Relaxed point defects in Cd4ZnTe5 (R3m)

Each is one defect in a periodic cell, named by the atoms that it adds and removes. Nearby atoms may have rearranged, and its site needn't be the most stable one. Unless it was free, the lattice is the bulk crystal's, which may come from another functional.

Na in place of one Cd atom (Cd27NaTe35Zn7, charge +1), loosely relaxed in r2SCAN+rVV10:
70
Lattice="-9.0854 -7.8682 0 2.2714 -11.8023 0 0 -2.6227 18.6466" pbc="T T T"
Cd -6.802 -19.632 0.014
Cd -4.52 -15.739 0.02
Cd -2.259 -11.781 0.049
Cd -0.051 -7.902 0.02
Cd -4.54 -7.843 0.001
Cd -2.282 -3.895 0.02
Cd -6.81 -11.721 0.062
Te 0 -5.247 0.941
Te -6.818 -17.015 1.013
Te -4.547 -13.104 0.987
Te 0.028 -13.082 1.023
Te -4.53 -5.235 1.032
Te -2.299 -9.173 1.071
Te -6.807 -9.118 1.065
Cd -0.032 -5.229 3.735
Cd -6.824 -16.975 3.818
Cd -4.542 -13.072 3.791
Cd -0.036 -13.033 3.823
Cd -4.598 -5.222 3.837
Cd -6.751 -9.107 3.875
Cd -2.241 -9.136 3.884
Te -2.263 -14.376 4.788
Te -6.829 -14.347 4.792
Te -4.521 -10.468 4.84
Te -2.301 -6.489 4.811
Te 0.005 -2.58 4.757
Te -4.595 -18.307 4.898
Te 0.044 -10.446 4.898
Zn -0.008 -3.393 7.173
Zn -6.79 -14.341 7.419
Zn -2.197 -14.129 7.393
Zn -2.403 -6.434 7.442
Zn -4.457 -18.022 7.507
Zn -4.553 -10.348 7.453
Zn -0.094 -10.144 7.507
Te -4.418 -15.445 8.139
Te -0.083 -7.58 8.152
Te -6.78 -11.769 8.315
Te -2.258 -11.6 8.27
Te -4.596 -7.756 8.256
Te -2.335 -3.847 8.301
Te -6.81 -18.828 8.634
Na 0.022 -1.898 9.973
Cd -4.626 -15.863 10.916
Cd 0.072 -7.959 10.944
Cd -2.242 -11.948 11.105
Cd -4.52 -8.008 11.097
Te -6.819 -17.641 11.194
Cd -6.719 -11.793 11.273
Cd -2.361 -3.966 11.252
Te -2.358 -17.148 12.034
Te 0.14 -13.091 11.983
Te -2.196 -9.269 12.015
Te -6.912 -9.12 11.984
Te 0.024 -5.351 12.016
Te -4.531 -13.299 12.062
Cd 0.037 -13.214 14.749
Cd -2.292 -17.009 14.834
Cd -6.812 -9.285 14.75
Cd -2.291 -9.144 14.812
Cd -0.061 -5.261 14.826
Cd -4.475 -13.131 14.865
Cd -6.835 -17.078 15.567
Te -4.485 -18.462 15.838
Te -0.091 -10.593 15.838
Te -4.524 -10.506 15.837
Te -6.817 -14.358 15.868
Te -2.228 -14.431 15.885
Te -2.309 -6.557 15.852
Te 0.021 -2.656 15.854

Na in place of one Cd atom (Cd63NaTe80Zn16, charge -1), relaxed in r2SCAN+rVV10:
160
Lattice="-18.1708 0 0 -9.0854 -15.7364 0 -9.0854 5.2455 18.6466" pbc="T T T"
Cd -24.982 -11.781 0.024
Cd -20.437 -11.8 0.01
Cd -15.896 -11.797 0.01
Cd -11.352 -11.778 0.024
Cd -18.168 -7.87 0.009
Cd -13.603 -7.85 0.028
Cd -4.562 -7.855 0.024
Cd -20.452 -3.944 0.022
Cd -15.88 -3.941 0.022
Cd -18.168 0.001 0.024
Cd -13.611 -0.004 0.023
Cd -9.081 -0.017 0.024
Cd -4.552 -0.004 0.022
Te -9.077 -5.235 0.755
Te -22.712 -13.111 1.005
Te -18.167 -13.117 1.006
Te -13.624 -13.111 1.005
Te -9.084 -13.112 1.009
Te -20.447 -9.176 1.002
Te -15.891 -9.173 1.005
Te -11.34 -9.168 1.022
Te -6.83 -9.171 1.021
Te -18.167 -5.246 1.004
Te -13.61 -5.231 1.02
Te -4.552 -5.236 1.019
Te -15.895 -1.312 1.009
Te -11.356 -1.321 1.021
Te -6.81 -1.32 1.022
Te -2.271 -1.314 1.009
Na -9.112 -5.264 3.621
Cd -27.257 -13.102 3.825
Cd -22.716 -13.111 3.819
Cd -18.167 -13.119 3.822
Cd -13.632 -13.128 3.819
Cd -20.448 -9.186 3.817
Cd -15.902 -9.177 3.82
Cd -18.172 -5.246 3.817
Cd -20.452 -1.324 3.825
Cd -15.879 -1.319 3.826
Cd -11.394 -9.157 3.857
Cd -24.979 -9.139 3.856
Cd -22.734 -5.296 3.85
Cd -13.607 -5.278 3.853
Cd -11.298 -1.311 3.855
Cd -6.851 -1.331 3.858
Te -27.267 -10.485 4.805
Te -22.714 -10.497 4.813
Te -18.175 -10.494 4.808
Te -13.653 -10.516 4.818
Te -24.988 -6.554 4.835
Te -20.428 -6.568 4.812
Te -15.914 -6.56 4.813
Te -11.38 -6.577 4.847
Te -22.715 -2.64 4.801
Te -18.166 -2.623 4.806
Te -13.612 -2.627 4.8
Te -9.082 -2.634 4.841
Te -20.44 1.304 4.808
Te -15.903 1.309 4.808
Te -11.362 1.324 4.813
Te -6.815 1.308 4.814
Zn -27.261 -10.481 7.438
Zn -22.71 -10.486 7.447
Zn -18.175 -10.491 7.443
Zn -24.962 -6.569 7.424
Zn -20.441 -6.565 7.448
Zn -15.905 -6.564 7.448
Zn -11.395 -6.579 7.436
Zn -22.722 -2.633 7.433
Zn -18.168 -2.629 7.442
Zn -13.616 -2.63 7.431
Zn -9.087 -2.592 7.431
Zn -20.448 1.31 7.444
Zn -15.896 1.313 7.443
Zn -11.355 1.317 7.448
Zn -6.823 1.313 7.449
Zn -13.644 -10.495 7.453
Te -29.534 -11.805 8.19
Te -24.985 -11.802 8.189
Te -20.44 -11.8 8.199
Te -15.913 -11.806 8.203
Te -27.259 -7.871 8.195
Te -22.697 -7.878 8.22
Te -18.173 -7.879 8.203
Te -13.656 -7.887 8.229
Te -24.984 -3.937 8.2
Te -20.44 -3.94 8.189
Te -15.896 -3.939 8.189
Te -11.358 -3.939 8.197
Te -22.718 -0.006 8.188
Te -18.17 -0.004 8.19
Te -13.626 -0.003 8.189
Te -9.089 0.02 8.225
Cd -29.531 -11.798 11.007
Cd -24.982 -11.797 11.006
Cd -20.431 -11.793 11.015
Cd -15.913 -11.799 11.019
Cd -27.254 -7.87 11.002
Cd -22.704 -7.871 11.031
Cd -18.17 -7.881 11.018
Cd -13.638 -7.878 11.039
Cd -24.98 -3.935 11.007
Cd -20.442 -3.938 11.007
Cd -15.892 -3.938 11.006
Cd -11.357 -3.936 11.003
Cd -22.718 -0.004 11.005
Cd -18.17 0 11.009
Cd -13.62 -0.003 11.006
Cd -9.084 0.008 11.036
Te -29.525 -9.183 12.031
Te -24.985 -9.181 12.029
Te -20.438 -9.182 12.048
Te -18.168 -5.256 11.999
Te -27.256 -5.248 12.022
Te -22.71 -5.245 12.033
Te -13.627 -5.249 12.031
Te -24.983 -1.315 12.033
Te -20.445 -1.315 12.007
Te -15.896 -1.314 12.006
Te -11.358 -1.317 12.031
Te -22.724 2.624 11.997
Te -18.172 2.626 12.005
Te -13.619 2.626 11.997
Te -9.09 2.628 12.049
Te -15.909 -9.188 12.05
Cd -29.524 -9.184 14.843
Cd -24.985 -9.182 14.842
Cd -18.169 -5.274 14.809
Cd -27.255 -5.244 14.834
Cd -22.707 -5.238 14.846
Cd -13.632 -5.24 14.843
Cd -24.976 -1.31 14.845
Cd -20.442 -1.309 14.825
Cd -15.896 -1.309 14.823
Cd -11.363 -1.31 14.843
Cd -22.74 2.64 14.807
Cd -18.169 2.63 14.822
Cd -13.597 2.641 14.806
Cd -20.44 -9.177 14.859
Cd -15.898 -9.179 14.861
Cd -9.084 2.623 14.86
Te -22.713 -10.491 15.85
Te -29.529 -6.557 15.838
Te -24.984 -6.556 15.839
Te -18.17 -2.652 15.766
Te -27.257 -2.622 15.838
Te -24.983 1.311 15.85
Te -20.468 1.33 15.765
Te -15.871 1.33 15.763
Te -11.356 1.31 15.85
Te -31.797 -10.492 15.85
Te -27.255 -10.494 15.851
Te -18.171 -10.492 15.858
Te -20.441 -6.556 15.851
Te -15.899 -6.557 15.851
Te -22.707 -2.619 15.854
Te -13.634 -2.621 15.85
Cd -18.167 -2.624 18.581
Cd -20.446 1.327 18.58
Cd -15.88 1.33 18.578

Na in place of one Cd atom (Cd63NaTe80Zn16, atomic moments summing to 0.7 μB), relaxed in r2SCAN+rVV10:
160
Lattice="-18.1708 0 0 -9.0854 -15.7364 0 -9.0854 5.2455 18.6466" pbc="T T T"
Cd -11.349 -11.784 0.004
Cd -6.81 -11.783 0.005
Cd -13.604 -7.853 0.009
Cd -4.559 -7.862 0.005
Cd -15.882 -3.939 0.005
Cd -2.281 -3.943 0.003
Cd -18.164 0.001 0.009
Cd -13.61 -0.004 0.004
Cd -9.079 -0.02 0.006
Cd -4.546 -0.005 0.001
Te -9.084 -5.241 0.78
Te -22.714 -13.114 0.994
Te -18.168 -13.123 0.996
Te -13.624 -13.114 0.995
Te -9.084 -13.113 1.001
Te -20.447 -9.18 0.995
Te -15.891 -9.176 0.995
Te -11.341 -9.171 1.008
Te -6.831 -9.174 1.011
Te -18.169 -5.247 0.994
Te -13.613 -5.235 1.01
Te -4.556 -5.242 1.005
Te -15.894 -1.314 1.002
Te -11.356 -1.325 1.009
Te -6.808 -1.33 1.004
Te -2.27 -1.316 1
Na -9.113 -5.235 3.648
Cd -27.253 -13.103 3.816
Cd -22.716 -13.108 3.809
Cd -18.164 -13.124 3.811
Cd -13.624 -13.119 3.809
Cd -20.442 -9.188 3.809
Cd -15.897 -9.177 3.809
Cd -11.373 -9.154 3.835
Cd -24.973 -9.135 3.844
Cd -22.734 -5.295 3.832
Cd -13.608 -5.269 3.839
Cd -18.171 -5.244 3.806
Cd -20.447 -1.322 3.815
Cd -15.879 -1.318 3.817
Cd -11.304 -1.303 3.839
Cd -6.833 -1.328 3.831
Te -27.26 -10.486 4.798
Te -22.712 -10.495 4.806
Te -18.168 -10.496 4.799
Te -13.641 -10.503 4.808
Te -24.989 -6.555 4.833
Te -20.43 -6.568 4.806
Te -15.912 -6.559 4.807
Te -11.389 -6.58 4.848
Te -22.713 -2.644 4.793
Te -18.165 -2.625 4.8
Te -13.61 -2.626 4.794
Te -9.079 -2.601 4.841
Te -20.439 1.304 4.8
Te -15.902 1.308 4.801
Te -11.363 1.327 4.807
Te -6.809 1.309 4.803
Zn -27.256 -10.48 7.435
Zn -22.706 -10.488 7.444
Zn -18.168 -10.493 7.438
Zn -13.633 -10.492 7.448
Zn -24.956 -6.571 7.427
Zn -20.438 -6.566 7.445
Zn -15.899 -6.563 7.447
Zn -11.386 -6.576 7.445
Zn -22.716 -2.635 7.43
Zn -18.163 -2.63 7.439
Zn -13.612 -2.629 7.43
Zn -9.079 -2.588 7.435
Zn -20.44 1.309 7.439
Zn -15.891 1.311 7.439
Zn -11.349 1.316 7.445
Zn -6.813 1.309 7.441
Te -29.527 -11.805 8.181
Te -24.981 -11.802 8.179
Te -20.435 -11.8 8.188
Te -15.902 -11.806 8.187
Te -27.255 -7.87 8.189
Te -22.694 -7.879 8.214
Te -18.167 -7.878 8.19
Te -13.649 -7.885 8.222
Te -24.981 -3.935 8.19
Te -20.435 -3.942 8.18
Te -15.89 -3.94 8.18
Te -11.352 -3.936 8.188
Te -22.71 -0.008 8.177
Te -18.164 -0.005 8.18
Te -13.62 -0.003 8.18
Te -9.081 0.025 8.218
Cd -29.527 -11.8 10.997
Cd -24.98 -11.797 10.995
Cd -20.428 -11.798 11.004
Cd -15.906 -11.802 11.003
Cd -27.252 -7.87 10.998
Cd -22.703 -7.873 11.025
Cd -18.167 -7.882 11.007
Cd -13.634 -7.877 11.032
Cd -24.979 -3.936 10.998
Cd -20.44 -3.941 10.997
Cd -15.889 -3.941 10.997
Cd -11.352 -3.936 10.996
Cd -22.715 -0.006 10.994
Cd -18.166 -0.002 10.998
Cd -13.617 -0.003 10.996
Cd -9.08 0.009 11.03
Te -29.523 -9.185 12.02
Te -24.985 -9.183 12.019
Te -20.435 -9.186 12.032
Te -15.907 -9.191 12.034
Te -18.166 -5.258 11.988
Te -27.254 -5.248 12.014
Te -22.709 -5.247 12.02
Te -13.625 -5.248 12.02
Te -24.98 -1.316 12.021
Te -20.442 -1.317 11.993
Te -15.894 -1.316 11.991
Te -11.356 -1.316 12.02
Te -22.72 2.621 11.985
Te -18.169 2.623 11.991
Te -13.619 2.625 11.985
Te -9.085 2.629 12.036
Cd -29.522 -9.183 14.829
Cd -24.985 -9.181 14.828
Cd -20.437 -9.178 14.841
Cd -15.898 -9.179 14.843
Cd -18.167 -5.273 14.795
Cd -27.254 -5.245 14.823
Cd -22.709 -5.24 14.83
Cd -13.627 -5.242 14.829
Cd -24.977 -1.312 14.83
Cd -20.441 -1.311 14.806
Cd -15.895 -1.314 14.803
Cd -11.359 -1.313 14.828
Cd -22.736 2.638 14.792
Cd -18.169 2.627 14.804
Cd -13.598 2.639 14.791
Cd -9.081 2.625 14.844
Te -31.799 -10.493 15.834
Te -27.255 -10.498 15.835
Te -22.714 -10.491 15.833
Te -18.172 -10.492 15.847
Te -29.528 -6.559 15.83
Te -24.984 -6.558 15.83
Te -20.442 -6.556 15.835
Te -15.9 -6.558 15.835
Te -18.171 -2.652 15.759
Te -27.256 -2.623 15.83
Te -22.707 -2.621 15.838
Te -13.634 -2.622 15.835
Te -24.983 1.309 15.836
Te -20.467 1.326 15.759
Te -15.874 1.324 15.753
Te -11.357 1.309 15.834
Cd -29.521 -6.558 18.644
Cd -24.982 -6.555 18.644
Cd -27.253 -2.626 18.643
Cd -18.163 -2.62 18.57
Cd -20.442 1.321 18.568
Cd -15.889 1.316 18.561

Sb in place of one Te atom (Cd28SbTe34Zn7, charge +1), relaxed in r2SCAN+rVV10:
70
Lattice="-9.0854 -7.8682 0 2.2714 -11.8023 0 0 -2.6227 18.6466" pbc="T T T"
Cd -2.305 -11.829 0.027
Cd 0.023 -7.881 0.014
Te -6.791 -9.177 0.933
Te -2.275 -9.184 0.947
Te -6.797 -17.075 1.004
Te -4.575 -13.137 0.991
Te -0.003 -13.116 0.974
Te -0.002 -5.257 0.952
Te -4.533 -5.242 1.009
Cd -6.765 -9.237 3.714
Cd -2.27 -9.152 3.73
Cd 0.049 -5.308 3.733
Cd -6.851 -17.06 3.802
Cd -4.507 -13.121 3.779
Cd -0.033 -13.095 3.769
Cd -4.611 -5.247 3.805
Te 0.015 -2.663 4.614
Te -6.775 -14.447 4.774
Te -2.259 -14.434 4.826
Te -4.517 -10.494 4.763
Te -0.038 -10.494 4.786
Te -6.86 -6.626 4.819
Te -2.264 -6.529 4.801
Zn -3.862 -17.969 7.233
Zn -8.712 -10.527 7.151
Zn -2.107 -7.301 7.244
Zn -6.766 -14.483 7.373
Zn -2.303 -14.161 7.446
Zn -0.125 -10.68 7.413
Zn -4.664 -10.51 7.371
Te -4.437 -15.647 8.244
Te -6.766 -11.908 8.213
Te 0.163 -8.059 8.232
Sb 1.644 -12.385 8.345
Te -2.459 -11.66 8.261
Te -4.459 -7.908 8.251
Te -2.136 -3.097 8.355
Cd -6.939 -19.758 11.038
Cd -4.55 -15.754 11.095
Cd -6.837 -11.761 11.059
Cd -2.311 -11.818 11.089
Cd -0.006 -7.873 11.076
Cd -4.522 -7.841 11.118
Cd -2.262 -3.746 11.138
Te -6.818 -17.107 11.99
Te -2.225 -17.006 12
Te -4.592 -13.125 12.036
Te -6.832 -9.139 12.002
Te -0.03 -5.231 11.983
Te -2.269 -9.185 12.051
Te -0.09 -13.027 12.29
Cd -6.797 -17.061 14.811
Cd -2.266 -17.05 14.826
Cd -6.818 -9.172 14.818
Cd -0.006 -5.245 14.807
Cd -4.557 -13.106 14.853
Cd -2.263 -9.17 14.865
Cd -0.038 -13.109 15.075
Te -4.531 -18.366 15.823
Te -6.827 -14.441 15.8
Te -4.543 -10.481 15.808
Te -2.267 -6.548 15.826
Te 0.023 -2.639 15.833
Te -2.328 -14.46 15.879
Te 0.018 -10.448 15.87
Cd -4.543 -18.374 18.632
Cd -6.822 -14.427 18.606
Cd -4.534 -10.464 18.607
Cd -2.276 -6.549 18.631
Cd -0.001 -2.634 18.632

Sb in place of one Te atom (Cd28SbTe34Zn7, charge +3), relaxed in r2SCAN+rVV10:
70
Lattice="-9.0854 -7.8682 0 2.2714 -11.8023 0 0 -2.6227 18.6466" pbc="T T T"
Cd -6.807 -19.665 0.027
Cd -6.811 -11.753 0.03
Cd -4.534 -7.882 0.04
Cd -0.034 -7.899 0.004
Cd -2.272 -3.927 0.047
Cd -2.27 -11.815 0.06
Te -6.813 -17.032 0.974
Te -4.562 -13.13 0.979
Te 0.015 -13.106 1.029
Te -2.277 -9.197 1.048
Te -4.543 -5.253 1.013
Te 0.009 -5.261 0.962
Te -6.819 -9.153 1.053
Cd -6.82 -17.01 3.781
Cd -4.565 -13.101 3.783
Cd -0.017 -13.067 3.828
Cd -4.605 -5.232 3.814
Cd -0.035 -5.223 3.763
Cd -2.242 -9.172 3.854
Cd -6.775 -9.141 3.861
Te -6.84 -14.395 4.767
Te -2.279 -14.391 4.769
Te -4.531 -10.49 4.796
Te -2.316 -6.524 4.755
Te -0.001 -2.588 4.798
Te -4.594 -18.333 4.852
Te 0.037 -10.469 4.857
Zn -0.013 -3.299 7.265
Zn -6.808 -14.385 7.386
Zn -2.211 -14.191 7.371
Zn -4.54 -10.407 7.403
Zn -2.42 -6.487 7.373
Zn -4.471 -18.099 7.458
Zn -0.09 -10.193 7.458
Te -4.434 -15.508 8.103
Te -0.109 -7.626 8.098
Te -6.76 -11.821 8.216
Te -2.255 -11.651 8.199
Te -4.612 -7.816 8.179
Te -2.363 -3.914 8.206
Te -6.826 -18.867 8.631
Cd -4.405 -15.824 10.906
Cd -0.051 -7.977 10.897
Cd -6.799 -11.98 11.02
Cd -2.333 -11.844 10.986
Cd -4.504 -7.89 10.968
Cd -2.18 -4.056 11.009
Sb -6.781 -17.312 11.074
Cd -6.775 -20.132 11.326
Te -2.214 -17.101 12.032
Te -4.534 -13.261 12.037
Te -2.282 -9.238 12.02
Te 0.036 -5.398 12.044
Te -0.123 -13.239 12.071
Te -6.652 -9.36 12.07
Cd -2.24 -17.03 14.83
Cd -4.489 -13.135 14.835
Cd -2.314 -9.142 14.814
Cd -0.052 -5.289 14.843
Cd 0.002 -13.213 14.879
Cd -6.797 -9.31 14.874
Cd -6.821 -17.095 15.472
Te -4.471 -18.454 15.799
Te -6.81 -14.384 15.839
Te -0.095 -10.566 15.816
Te -2.279 -14.463 15.899
Te -4.501 -10.536 15.876
Te -2.294 -6.574 15.881
Te 0.002 -2.681 15.863
Cd -4.514 -18.377 18.633

Sb in place of one Te atom (Cd28SbTe34Zn7, charge +2, atomic moments summing to 0.6 μB), relaxed in r2SCAN+rVV10:
70
Lattice="-9.0854 -7.8682 0 2.2714 -11.8023 0 0 -2.6227 18.6466" pbc="T T T"
Cd -6.812 -11.76 0.031
Cd -9.077 -7.864 0.025
Cd -0.039 -7.903 0.008
Cd -2.279 -3.932 0.044
Cd -2.268 -11.826 0.066
Cd -4.532 -7.89 0.059
Te -6.813 -17.038 0.968
Te -4.561 -13.137 0.975
Te 0.024 -13.115 1.019
Te -2.271 -9.209 1.048
Te -4.544 -5.259 1.008
Te 0.007 -5.266 0.951
Te -6.818 -9.163 1.051
Cd -6.815 -17.004 3.775
Cd -4.552 -13.093 3.779
Cd -0.005 -13.056 3.818
Cd -4.607 -5.226 3.81
Cd -0.03 -5.22 3.754
Cd -2.233 -9.168 3.855
Cd -6.769 -9.133 3.86
Te -2.313 -6.516 4.748
Te -6.831 -14.385 4.754
Te -2.262 -14.385 4.754
Te -4.523 -10.483 4.795
Te 0.008 -2.585 4.792
Te -4.592 -18.326 4.857
Te 0.05 -10.463 4.855
Zn -0.012 -3.284 7.261
Zn -6.8 -14.367 7.373
Zn -2.22 -14.168 7.355
Zn -4.534 -10.386 7.403
Zn -2.416 -6.462 7.363
Zn -4.492 -18.078 7.466
Zn -0.038 -10.183 7.461
Te -4.431 -15.49 8.095
Te -0.104 -7.608 8.085
Te -6.758 -11.804 8.214
Te -2.238 -11.626 8.194
Te -4.611 -7.793 8.177
Te -2.365 -3.891 8.203
Te -6.813 -18.886 8.652
Cd -4.429 -15.812 10.895
Cd -0.068 -7.969 10.882
Cd -6.817 -11.982 11.019
Cd -2.33 -11.837 10.984
Cd -4.517 -7.892 10.969
Cd -2.202 -4.074 11.008
Sb -6.797 -17.304 11.074
Cd -6.787 -20.066 11.489
Te -2.238 -17.108 12.024
Te -4.536 -13.251 12.026
Te -2.289 -9.236 12.016
Te 0.023 -5.402 12.043
Te -0.138 -13.266 12.074
Te -6.653 -9.375 12.077
Cd -2.247 -17.049 14.824
Cd -4.49 -13.148 14.829
Cd -2.317 -9.162 14.816
Cd -0.055 -5.304 14.849
Cd -0.011 -13.239 14.887
Cd -6.781 -9.331 14.888
Cd -6.824 -17.112 15.47
Te -4.472 -18.473 15.798
Te -6.807 -14.401 15.832
Te -0.093 -10.588 15.814
Te -2.288 -14.489 15.901
Te -4.492 -10.561 15.889
Te -2.298 -6.59 15.872
Te 0.006 -2.695 15.858
Cd -4.52 -18.382 18.635

Sb in place of one Te atom (Cd64SbTe79Zn16, charge -1), relaxed in r2SCAN+rVV10:
160
Lattice="-18.1708 0 0 -9.0854 -15.7364 0 -9.0854 5.2455 18.6466" pbc="T T T"
Cd -20.447 -11.807 -0.001
Cd -4.547 -7.864 -0.001
Te -22.72 -13.122 0.995
Te -18.168 -13.115 1.001
Te -13.617 -13.116 0.996
Te -9.082 -13.131 1.016
Te -20.442 -9.181 1.001
Te -15.898 -9.179 1.001
Te -11.357 -9.184 0.998
Te -6.813 -9.187 0.997
Te -18.172 -5.235 0.993
Te -13.634 -5.242 0.997
Te -9.085 -5.246 0.992
Te -4.539 -5.243 0.999
Te -15.913 -1.304 1.019
Te -11.358 -1.31 0.998
Te -6.804 -1.307 0.996
Te -2.251 -1.3 1.016
Cd -27.257 -13.108 3.805
Cd -22.718 -13.116 3.805
Cd -18.17 -13.114 3.815
Cd -13.624 -13.114 3.806
Cd -24.988 -9.181 3.806
Cd -20.444 -9.178 3.815
Cd -15.899 -9.177 3.815
Cd -11.355 -9.179 3.806
Cd -22.714 -5.242 3.807
Cd -18.173 -5.239 3.803
Cd -13.628 -5.242 3.806
Cd -9.084 -5.245 3.802
Cd -20.446 -1.311 3.804
Cd -15.896 -1.313 3.809
Cd -11.357 -1.312 3.807
Cd -6.811 -1.312 3.805
Te -27.259 -10.487 4.817
Te -22.717 -10.493 4.81
Te -18.172 -10.491 4.816
Te -13.627 -10.492 4.811
Te -24.987 -6.558 4.802
Te -20.444 -6.554 4.81
Te -15.902 -6.552 4.81
Te -11.355 -6.556 4.801
Te -22.717 -2.625 4.816
Te -18.173 -2.62 4.815
Te -13.624 -2.625 4.817
Te -9.083 -2.626 4.802
Te -20.441 1.31 4.815
Te -15.904 1.31 4.815
Te -11.36 1.309 4.811
Te -6.811 1.309 4.81
Zn -22.703 -10.494 7.45
Zn -24.978 -6.561 7.438
Zn -11.347 -6.559 7.438
Zn -22.708 -2.628 7.45
Zn -9.076 -2.628 7.438
Zn -6.809 1.311 7.45
Zn -27.25 -10.49 7.451
Zn -18.164 -10.494 7.458
Zn -13.625 -10.493 7.451
Zn -20.433 -6.564 7.45
Zn -15.893 -6.562 7.45
Zn -18.165 -2.628 7.45
Zn -13.618 -2.627 7.452
Zn -20.439 1.311 7.45
Zn -15.891 1.311 7.451
Zn -11.348 1.311 7.451
Te -29.521 -11.804 8.199
Te -24.978 -11.804 8.198
Te -20.436 -11.807 8.202
Te -15.891 -11.809 8.202
Te -27.249 -7.867 8.192
Te -22.712 -7.869 8.185
Te -18.162 -7.872 8.201
Te -13.613 -7.869 8.184
Te -24.981 -3.943 8.189
Te -20.437 -3.941 8.199
Te -15.891 -3.939 8.198
Te -11.343 -3.941 8.189
Te -22.709 -0.007 8.197
Te -18.165 -0.004 8.196
Te -13.62 -0.004 8.199
Te -9.078 -0.012 8.184
Cd -29.538 -11.804 11.024
Cd -24.976 -11.802 11.023
Cd -20.417 -11.786 11.036
Cd -15.925 -11.79 11.036
Cd -27.257 -7.871 11.013
Cd -22.707 -7.871 11.009
Cd -18.169 -7.895 11.035
Cd -13.631 -7.871 11.008
Cd -24.983 -3.935 11.009
Cd -20.433 -3.944 11.024
Cd -15.902 -3.94 11.023
Cd -11.354 -3.931 11.01
Cd -22.717 0.005 11.022
Cd -18.17 0 11.02
Cd -13.623 0.013 11.024
Cd -9.085 0.008 11.008
Te -29.526 -9.178 12.016
Te -24.987 -9.176 12.015
Te -20.461 -9.167 12.022
Te -15.878 -9.171 12.019
Te -18.167 -5.258 12.029
Te -27.255 -5.248 12.015
Te -22.718 -5.247 12.015
Te -13.62 -5.247 12.015
Te -24.99 -1.319 12.014
Te -20.444 -1.316 12.021
Te -15.896 -1.312 12.02
Te -11.354 -1.315 12.014
Te -22.725 2.623 12.025
Te -18.172 2.624 12.02
Te -13.618 2.631 12.029
Te -9.088 2.598 12.022
Cd -29.532 -9.192 14.836
Cd -24.985 -9.182 14.834
Cd -27.256 -5.249 14.832
Cd -22.703 -5.244 14.834
Cd -13.624 -5.245 14.833
Cd -24.983 -1.315 14.833
Cd -20.437 -1.315 14.841
Cd -15.899 -1.306 14.84
Cd -11.363 -1.308 14.833
Cd -18.174 2.621 14.84
Cd -20.35 -9.221 14.869
Cd -15.977 -9.236 14.864
Cd -18.155 -5.277 14.857
Cd -22.746 2.623 14.852
Cd -13.61 2.651 14.856
Cd -9.099 2.713 14.868
Te -31.786 -10.487 15.821
Te -27.255 -10.493 15.833
Te -22.725 -10.467 15.823
Sb -18.166 -10.495 15.818
Te -29.522 -6.565 15.83
Te -24.984 -6.555 15.828
Te -20.453 -6.554 15.822
Te -15.871 -6.567 15.821
Te -27.261 -2.63 15.828
Te -22.713 -2.625 15.832
Te -18.165 -2.633 15.829
Te -13.63 -2.626 15.832
Te -25.007 1.289 15.82
Te -20.451 1.31 15.827
Te -15.896 1.318 15.829
Te -11.36 1.293 15.824
Cd -18.163 -10.487 18.524
Cd -24.974 -6.56 18.645
Cd -20.415 -6.568 18.629
Cd -15.919 -6.57 18.627
Cd -27.255 -2.613 18.645
Cd -22.707 -2.618 18.645
Cd -18.169 -2.626 18.642
Cd -24.985 1.34 18.626
Cd -20.445 1.313 18.641
Cd -15.895 1.317 18.642
Cd -11.359 1.343 18.63
Cd -22.733 5.23 18.628
Cd -18.167 5.24 18.645
Cd -13.599 5.236 18.629
